Relaxed structures: P63/mmc Li3P(0001) on C2/c BiVO4(010)

5 cells of Li3P(0001) on 3 of BiVO4(010), with [1-100] along [102]; the film is strained by +2.8% and −1.1% in the plane and +0.2% along its normal. The learned potential PET-MAD placed the film on the substrate, for up to three pairs of terminations. DFT then relaxed up to 6 Å on each side of the interface, with the rest of the substrate held and the rest of the film rigid, and the same atoms of each slab alone.

The interface (24 Bi, 90 Li, 96 O, 30 P and 24 V atoms), relaxed in r2SCAN+rVV10:
264
Lattice="5.112 5.1177 0 -10.2192 5.1177 0 0 0 60.48" pbc="T T F"
O -4.593 3.979 7.809
O 0.517 3.979 7.809
O -8.202 6.263 7.805
O -3.092 6.263 7.805
O 2.019 6.263 7.805
O -4.592 9.097 7.809
V -8.943 5.119 8.747
V -3.833 5.119 8.747
V 1.277 5.119 8.747
Bi -1.269 2.562 8.78
Bi -6.378 7.68 8.78
Bi -1.268 7.68 8.78
O -7.614 4.291 9.633
O -2.504 4.291 9.633
O 2.606 4.291 9.633
O -0.035 0.831 9.653
O -5.144 5.949 9.653
O -0.033 5.949 9.653
O -2.525 1.801 10.592
O -5.131 3.322 10.585
O -0.02 3.321 10.585
O -7.634 6.919 10.592
O -2.524 6.919 10.592
O -5.129 8.439 10.585
V -3.831 2.558 11.488
V 1.279 2.558 11.488
Bi -6.384 5.117 11.49
Bi -1.274 5.117 11.49
Bi 3.837 5.117 11.49
V -3.83 7.675 11.488
O 0.594 1.327 12.434
O -3.151 3.794 12.428
O 1.96 3.794 12.428
O -4.515 6.445 12.434
O 0.595 6.445 12.434
O -3.149 8.912 12.428
O -1.99 1.288 13.536
O -5.674 3.829 13.536
O -0.564 3.829 13.536
O -7.099 6.406 13.536
O -1.988 6.406 13.536
O -5.672 8.947 13.536
V -1.277 2.559 14.457
Bi -8.942 5.118 14.452
Bi -3.831 5.118 14.452
Bi 1.279 5.118 14.452
V -6.386 7.677 14.457
V -1.275 7.677 14.457
O 0 1.835 15.373
O -2.554 3.282 15.373
O 2.557 3.282 15.373
O -5.109 6.953 15.373
O 0.002 6.953 15.373
O -2.552 8.4 15.373
O -5.109 4.394 16.412
O 0.001 4.394 16.412
O -7.663 5.841 16.412
O -2.553 5.841 16.412
O 2.557 5.841 16.412
O -5.108 9.512 16.412
Bi -3.832 2.559 17.333
Bi 1.278 2.559 17.333
V -6.386 5.118 17.328
V -1.276 5.118 17.328
V 3.834 5.118 17.328
Bi -3.83 7.677 17.333
O -0.564 1.271 18.25
O -7.1 3.847 18.25
O -1.989 3.847 18.25
O 3.121 3.847 18.25
O -5.673 6.388 18.25
O -0.563 6.388 18.25
O -4.544 3.847 19.318
O 0.566 3.847 19.318
O -8.228 6.388 19.318
O -3.118 6.388 19.318
O 1.992 6.388 19.318
O -4.543 8.965 19.318
Bi -1.277 2.559 20.235
V -8.942 5.118 20.24
V -3.831 5.118 20.24
V 1.279 5.118 20.24
Bi -6.386 7.677 20.235
Bi -1.275 7.677 20.235
O 0.001 0.724 21.155
O -7.665 4.394 21.155
O -2.554 4.394 21.155
O 2.556 4.394 21.155
O -5.108 5.841 21.155
O 0.002 5.841 21.155
O -2.555 1.835 22.194
O -5.109 3.282 22.194
O 0.001 3.282 22.194
O -7.664 6.953 22.194
O -2.553 6.953 22.194
O -5.107 8.4 22.194
V -3.832 2.559 23.11
V 1.278 2.559 23.11
Bi -6.386 5.118 23.115
Bi -1.276 5.118 23.115
Bi 3.834 5.118 23.115
V -3.83 7.676 23.11
O 0.565 1.288 24.032
O -3.119 3.83 24.032
O 1.992 3.83 24.032
O -4.543 6.406 24.032
O 0.567 6.406 24.032
O -3.117 8.947 24.032
O -0.569 3.814 25.126
O -7.101 6.416 25.122
O -5.691 8.923 25.112
O -1.972 1.298 25.157
O -5.686 3.818 25.165
O -1.968 6.417 25.16
Bi -8.942 5.133 25.968
Bi -3.84 5.104 25.997
Bi 1.295 5.115 25.967
V -6.389 7.677 26.045
V -1.268 2.57 26.073
V -1.279 7.673 26.09
O 0.035 1.792 26.977
O -2.58 3.296 26.98
O 2.554 3.332 26.959
O -5.081 6.934 26.96
O 0.03 6.921 27.009
O -2.594 8.418 26.993
O -0.031 4.244 27.912
O -7.743 5.911 27.888
O -5.104 4.355 27.993
O -2.548 5.906 28.015
O 2.48 5.868 28.037
O -5.096 9.449 27.989
Bi -3.858 7.702 28.74
Bi -3.861 2.519 28.768
Bi 1.266 2.556 28.751
V -6.448 5.144 28.809
V -1.236 5.107 28.844
V 3.869 5.173 28.885
O -0.497 1.345 29.717
O -5.825 6.396 29.745
O -7.222 3.979 29.766
O -0.339 6.234 29.753
O -1.925 4.01 29.935
O 3.252 4.088 30
Li -1.029 2.53 31.101
Li -6.349 7.601 31.163
Li -3.058 4.486 31.466
Li 0.141 5.627 31.502
Li -2.43 8.698 31.574
Li 2.935 4.819 31.912
Li -8.47 5.934 32.496
P 1.045 3.225 32.584
P -2.986 2.151 32.662
P -4.897 9.163 32.724
Li -5.327 2.858 32.81
Li -4.302 6.838 32.76
P -6.064 5.197 32.891
P -1.941 6.244 32.868
Li -1.253 3.871 33.324
Li -0.627 1.268 33.685
Li -6.705 7.644 33.848
Li 0.712 5.556 33.935
Li -3.75 4.634 34.01
Li -2.618 8.645 34.044
Li -2.906 2.18 35.232
Li 1.106 3.076 35.16
Li -4.99 9.277 35.221
Li -6.08 5.268 35.301
Li -1.872 6.222 35.291
P -0.554 1.481 36.428
Li 2.853 4.866 36.427
Li -4.287 6.927 36.444
Li -5.309 2.85 36.454
P -3.577 4.542 36.522
P 0.495 5.574 36.479
Li -8.399 5.898 36.479
P -6.684 7.621 36.485
Li -1.207 3.857 36.567
P -2.582 8.646 36.553
Li -2.946 2.133 37.75
Li 1.143 3.156 37.75
Li -6.011 5.204 37.75
Li -1.922 6.227 37.75
Li -4.987 9.298 37.75
Li -0.562 1.449 39.01
Li -3.627 4.519 39.01
Li 0.462 5.543 39.01
Li -6.692 7.59 39.01
Li -2.603 8.614 39.01
P -2.964 2.114 40.267
Li -5.338 2.805 40.267
P 1.125 3.137 40.267
Li -1.25 3.829 40.267
Li 2.839 4.852 40.267
P -6.029 5.184 40.267
Li -8.403 5.876 40.267
P -1.941 6.208 40.267
Li -4.315 6.899 40.267
P -5.006 9.279 40.267
Li -0.561 1.45 41.523
Li -3.627 4.52 41.523
Li 0.462 5.544 41.523
Li -6.692 7.591 41.523
Li -2.603 8.614 41.523
Li -2.945 2.133 42.785
Li 1.144 3.157 42.785
Li -6.01 5.204 42.785
Li -1.921 6.228 42.785
Li -4.987 9.298 42.785
P -0.541 1.468 44.041
Li -5.321 2.824 44.041
Li -1.232 3.848 44.041
P -3.606 4.538 44.041
Li 2.856 4.871 44.041
P 0.482 5.562 44.041
Li -8.386 5.895 44.041
Li -4.298 6.918 44.041
P -6.672 7.609 44.041
P -2.583 8.633 44.041
Li -2.946 2.133 45.297
Li 1.143 3.156 45.297
Li -6.011 5.204 45.297
Li -1.922 6.227 45.297
Li -4.987 9.298 45.297
Li -0.562 1.449 46.558
Li -3.627 4.519 46.558
Li 0.462 5.543 46.558
Li -6.692 7.59 46.558
Li -2.603 8.614 46.558
P -2.964 2.114 47.814
Li -5.338 2.805 47.814
P 1.125 3.137 47.814
Li -1.25 3.829 47.814
Li 2.839 4.852 47.814
P -6.029 5.184 47.814
Li -8.403 5.876 47.814
P -1.941 6.208 47.814
Li -4.315 6.899 47.814
P -5.006 9.279 47.814
Li -0.56 1.455 49.058
Li -3.625 4.526 49.058
Li 0.463 5.55 49.058
Li -6.691 7.597 49.058
Li -2.602 8.62 49.058
Li -2.943 2.138 50.286
Li 1.146 3.161 50.286
Li -6.008 5.208 50.286
Li -1.919 6.232 50.286
Li -4.985 9.303 50.286
Li -5.309 2.836 51.471
Li -1.221 3.86 51.471
Li 2.868 4.883 51.471
Li -8.375 5.907 51.471
Li -4.286 6.93 51.471
P -0.531 1.478 51.584
P -3.597 4.549 51.584
P 0.492 5.572 51.584
P -6.662 7.619 51.584
P -2.573 8.643 51.584
Li -2.941 2.137 52.715
Li 1.147 3.161 52.715
Li -6.007 5.208 52.715
Li -1.918 6.231 52.715
Li -4.983 9.302 52.715

The strained slab of P63/mmc Li3P(0001) alone (90 Li and 30 P atoms), relaxed in r2SCAN+rVV10:
120
Lattice="5.112 5.1177 0 -10.2192 5.1177 0 0 0 34.56" pbc="T T F"
Li -0.551 1.458 6.701
Li -3.616 4.529 6.701
Li 0.472 5.552 6.701
Li -6.682 7.599 6.701
Li -2.593 8.623 6.701
P -2.96 2.112 7.822
P 1.129 3.136 7.822
P -6.025 5.183 7.822
P -1.936 6.206 7.822
P -5.002 9.277 7.822
Li -5.336 2.804 7.921
Li -1.247 3.828 7.921
Li 2.842 4.851 7.921
Li -8.401 5.875 7.921
Li -4.312 6.899 7.921
Li -0.549 1.458 9.135
Li -3.614 4.529 9.135
Li 0.475 5.553 9.135
Li -6.679 7.6 9.135
Li -2.591 8.623 9.135
Li -2.933 2.141 10.359
Li 1.155 3.164 10.359
Li -5.999 5.211 10.359
Li -1.91 6.235 10.359
Li -4.975 9.306 10.359
P -0.524 1.485 11.622
Li -5.303 2.839 11.62
Li -1.215 3.863 11.62
P -3.589 4.556 11.622
Li 2.874 4.886 11.62
P 0.499 5.579 11.622
Li -8.369 5.91 11.62
Li -4.28 6.934 11.62
P -6.655 7.627 11.622
P -2.566 8.65 11.622
Li -2.932 2.143 12.862
Li 1.157 3.166 12.862
Li -5.997 5.213 12.862
Li -1.908 6.237 12.862
Li -4.974 9.308 12.862
Li -0.548 1.459 14.122
Li -3.613 4.529 14.122
Li 0.475 5.553 14.122
Li -6.679 7.6 14.122
Li -2.59 8.624 14.122
P -2.95 2.124 15.379
Li -5.325 2.815 15.379
P 1.138 3.147 15.379
Li -1.236 3.839 15.379
Li 2.853 4.862 15.379
P -6.016 5.194 15.379
Li -8.39 5.886 15.379
P -1.927 6.218 15.379
Li -4.301 6.909 15.379
P -4.992 9.289 15.379
Li -0.548 1.46 16.635
Li -3.613 4.53 16.635
Li 0.476 5.554 16.635
Li -6.678 7.601 16.635
Li -2.59 8.624 16.635
Li -2.931 2.143 17.898
Li 1.158 3.167 17.898
Li -5.996 5.214 17.898
Li -1.908 6.238 17.898
Li -4.973 9.308 17.898
P -0.527 1.478 19.152
Li -5.307 2.834 19.153
Li -1.219 3.858 19.153
P -3.593 4.548 19.152
Li 2.87 4.881 19.153
P 0.496 5.572 19.152
Li -8.373 5.905 19.153
Li -4.284 6.928 19.153
P -6.658 7.619 19.152
P -2.569 8.643 19.152
Li -2.932 2.143 20.409
Li 1.157 3.166 20.409
Li -5.997 5.213 20.409
Li -1.908 6.237 20.409
Li -4.974 9.308 20.409
Li -0.548 1.459 21.669
Li -3.613 4.529 21.669
Li 0.475 5.553 21.669
Li -6.679 7.6 21.669
Li -2.59 8.624 21.669
P -2.95 2.124 22.926
Li -5.325 2.815 22.926
P 1.138 3.147 22.926
Li -1.236 3.839 22.926
Li 2.853 4.862 22.926
P -6.016 5.194 22.926
Li -8.39 5.886 22.926
P -1.927 6.218 22.926
Li -4.301 6.909 22.926
P -4.992 9.289 22.926
Li -0.546 1.466 24.17
Li -3.612 4.536 24.17
Li 0.477 5.56 24.17
Li -6.677 7.607 24.17
Li -2.588 8.63 24.17
Li -2.929 2.148 25.398
Li 1.159 3.171 25.398
Li -5.995 5.218 25.398
Li -1.906 6.242 25.398
Li -4.971 9.313 25.398
Li -5.296 2.846 26.583
Li -1.207 3.87 26.583
Li 2.882 4.893 26.583
Li -8.361 5.917 26.583
Li -4.272 6.94 26.583
P -0.518 1.488 26.696
P -3.583 4.559 26.696
P 0.506 5.582 26.696
P -6.648 7.629 26.696
P -2.56 8.653 26.696
Li -2.928 2.147 27.827
Li 1.161 3.171 27.827
Li -5.993 5.218 27.827
Li -1.904 6.241 27.827
Li -4.97 9.312 27.827

The interface (24 Bi, 90 Li, 96 O, 30 P and 24 V atoms), relaxed in r2SCAN+rVV10:
264
Lattice="5.112 5.1177 0 -10.2192 5.1177 0 0 0 60.48" pbc="T T F"
O -2.704 1.825 7.713
O -4.987 3.328 7.742
O 0.123 3.328 7.742
O -7.813 6.943 7.713
O -2.702 6.943 7.713
O -4.986 8.445 7.742
V -3.836 2.559 8.669
V 1.275 2.559 8.669
Bi -6.378 5.098 8.7
Bi -1.267 5.098 8.7
Bi 3.843 5.098 8.7
V -3.834 7.677 8.669
O 0.452 1.229 9.555
O -3 3.873 9.566
O 2.111 3.873 9.566
O -4.657 6.346 9.555
O 0.453 6.346 9.555
O -2.998 8.99 9.566
O -2.035 1.259 10.511
O -5.629 3.86 10.512
O -0.518 3.86 10.512
O -7.144 6.377 10.511
O -2.034 6.377 10.511
O -5.627 8.977 10.512
V -1.28 2.558 11.411
Bi -8.939 5.119 11.415
Bi -3.829 5.119 11.415
Bi 1.282 5.119 11.415
V -6.389 7.675 11.411
V -1.278 7.675 11.411
O -0.042 1.871 12.351
O -2.513 3.245 12.356
O 2.597 3.245 12.356
O -5.151 6.989 12.351
O -0.04 6.989 12.351
O -2.512 8.363 12.356
O -5.109 4.394 13.443
O 0.001 4.394 13.443
O -7.663 5.841 13.443
O -2.553 5.841 13.443
O 2.557 5.841 13.443
O -5.108 9.512 13.443
Bi -3.832 2.559 14.364
Bi 1.278 2.559 14.364
V -6.386 5.118 14.359
V -1.276 5.118 14.359
V 3.834 5.118 14.359
Bi -3.83 7.677 14.364
O -0.564 1.271 15.28
O -7.1 3.847 15.28
O -1.989 3.847 15.28
O 3.121 3.847 15.28
O -5.673 6.388 15.28
O -0.563 6.388 15.28
O -4.544 3.847 16.348
O 0.566 3.847 16.348
O -8.228 6.388 16.348
O -3.118 6.388 16.348
O 1.992 6.388 16.348
O -4.543 8.965 16.348
Bi -1.277 2.559 17.265
V -8.942 5.118 17.27
V -3.831 5.118 17.27
V 1.279 5.118 17.27
Bi -6.386 7.677 17.265
Bi -1.275 7.677 17.265
O 0.001 0.724 18.186
O -7.665 4.394 18.186
O -2.554 4.394 18.186
O 2.556 4.394 18.186
O -5.108 5.841 18.186
O 0.002 5.841 18.186
O -2.555 1.835 19.225
O -5.109 3.282 19.225
O 0.001 3.282 19.225
O -7.664 6.953 19.225
O -2.553 6.953 19.225
O -5.107 8.4 19.225
V -3.832 2.559 20.141
V 1.278 2.559 20.141
Bi -6.386 5.118 20.146
Bi -1.276 5.118 20.146
Bi 3.834 5.118 20.146
V -3.83 7.676 20.141
O 0.565 1.288 21.063
O -3.119 3.83 21.063
O 1.992 3.83 21.063
O -4.543 6.406 21.063
O 0.567 6.406 21.063
O -3.117 8.947 21.063
O -1.99 1.288 22.131
O -5.674 3.829 22.131
O -0.564 3.829 22.131
O -7.099 6.406 22.131
O -1.988 6.406 22.131
O -5.672 8.947 22.131
Bi -8.942 5.118 23.047
Bi -3.831 5.118 23.047
Bi 1.279 5.118 23.047
V -1.277 2.559 23.052
V -6.386 7.677 23.052
V -1.275 7.677 23.052
O 0 1.835 23.968
O -2.554 3.282 23.968
O 2.557 3.282 23.968
O -5.109 6.953 23.968
O 0.002 6.953 23.968
O -2.552 8.4 23.968
O -5.121 4.389 25.055
O -0.013 4.41 25.066
O -7.642 5.814 25.055
O -2.536 5.82 25.057
O 2.603 5.794 25.101
O -5.136 9.534 25.067
Bi -3.839 2.565 25.915
Bi 1.265 2.574 25.893
Bi -3.841 7.697 25.883
V -6.388 5.101 25.973
V -1.275 5.134 25.985
V 3.846 5.104 26.045
O -0.545 1.344 26.926
O -7.157 3.82 26.906
O -2.041 3.849 26.931
O 3.045 3.788 26.925
O -5.641 6.429 26.888
O -0.548 6.458 26.893
O -4.603 3.802 27.831
O -4.717 9.003 27.762
O 0.48 3.84 27.867
O -8.15 6.404 27.949
O -3.065 6.45 27.96
O 2.077 6.401 27.979
Bi -6.38 7.582 28.615
Bi -1.276 2.651 28.669
V -9.046 5.104 28.744
Bi -1.309 7.692 28.661
V -3.849 5.085 28.773
V 1.236 5.118 28.811
O -0.01 0.709 29.729
O -8.016 4.212 29.721
O -5.127 5.722 29.677
O -0.008 5.842 29.684
O -2.743 4.352 29.809
O 2.331 4.33 29.864
Li 3.685 5.273 30.785
Li 2.074 3.34 31.541
Li -5.176 5.218 31.504
Li -0.436 5.999 31.51
Li -3.514 9.041 31.505
Li -2.551 4.18 31.833
Li 0.452 1.276 32.556
P -0.11 3.71 32.785
P -3.229 6.705 32.773
P -4.305 2.66 32.852
P -7.353 5.707 32.865
Li -5.61 7.383 32.886
P 3.94 4.581 33
Li -1.506 8.392 33.015
Li 1.601 5.439 33.131
Li -1.858 2.182 33.821
Li -4.673 4.948 34.031
Li -1.028 5.891 34.006
Li 2.241 2.88 34.082
Li -3.964 9.241 34.076
Li -4.275 2.547 35.318
Li -0.127 3.631 35.321
Li -7.223 5.659 35.341
Li -3.242 6.801 35.322
Li 3.877 4.735 35.389
Li 0.555 1.269 36.548
Li -2.535 4.335 36.527
P -1.839 1.966 36.563
P 2.248 2.996 36.622
Li -6.596 3.315 36.593
P -4.895 5.048 36.595
Li 1.555 5.365 36.625
P -0.82 6.05 36.589
Li -5.591 7.433 36.566
P -3.86 9.132 36.614
Li -4.243 2.621 37.85
Li -0.154 3.645 37.85
Li 3.935 4.668 37.85
Li -7.308 5.692 37.85
Li -3.219 6.715 37.85
Li -1.859 1.937 39.11
Li 2.23 2.961 39.11
Li -4.924 5.008 39.11
Li -0.836 6.031 39.11
Li -3.901 9.102 39.11
Li 0.518 1.246 40.366
P -4.261 2.602 40.367
P -0.173 3.626 40.367
Li -2.547 4.317 40.366
P 3.916 4.649 40.367
Li 1.542 5.34 40.366
P -7.327 5.673 40.367
P -3.238 6.696 40.367
Li -5.612 7.388 40.366
Li -1.524 8.411 40.366
Li -1.859 1.938 41.622
Li 2.23 2.961 41.622
Li -4.924 5.008 41.622
Li -0.835 6.032 41.622
Li -3.901 9.103 41.622
Li -4.242 2.622 42.885
Li -0.153 3.645 42.885
Li 3.935 4.669 42.885
Li -7.307 5.692 42.885
Li -3.219 6.716 42.885
Li 0.536 1.265 44.141
P -1.839 1.956 44.14
P 2.25 2.98 44.14
Li -2.53 4.336 44.141
P -4.904 5.027 44.14
Li 1.559 5.359 44.141
P -0.815 6.05 44.14
Li -5.595 7.407 44.141
Li -1.506 8.43 44.141
P -3.88 9.121 44.14
Li -4.243 2.621 45.397
Li -0.154 3.645 45.397
Li 3.935 4.668 45.397
Li -7.308 5.692 45.397
Li -3.219 6.715 45.397
Li -1.859 1.937 46.657
Li 2.23 2.961 46.657
Li -4.924 5.008 46.657
Li -0.836 6.031 46.657
Li -3.901 9.102 46.657
Li 0.518 1.246 47.913
P -4.261 2.602 47.914
P -0.173 3.626 47.914
Li -2.547 4.317 47.913
P 3.916 4.649 47.914
Li 1.542 5.34 47.913
P -7.327 5.673 47.914
P -3.238 6.696 47.914
Li -5.612 7.388 47.913
Li -1.524 8.411 47.913
Li -1.857 1.944 49.157
Li 2.231 2.967 49.157
Li -4.923 5.014 49.157
Li -0.834 6.038 49.157
Li -3.899 9.108 49.157
Li -4.24 2.626 50.385
Li -0.152 3.65 50.385
Li 3.937 4.673 50.385
Li -7.306 5.697 50.385
Li -3.217 6.72 50.385
Li 0.547 1.277 51.571
Li -6.607 3.324 51.571
Li -2.518 4.348 51.571
Li 1.571 5.371 51.571
Li -5.583 7.418 51.571
P -1.829 1.966 51.683
P 2.26 2.99 51.683
P -4.894 5.037 51.683
P -0.805 6.061 51.683
P -3.87 9.131 51.683
Li -4.239 2.625 52.815
Li -0.15 3.649 52.815
Li 3.939 4.673 52.815
Li -7.304 5.696 52.815
Li -3.215 6.72 52.815
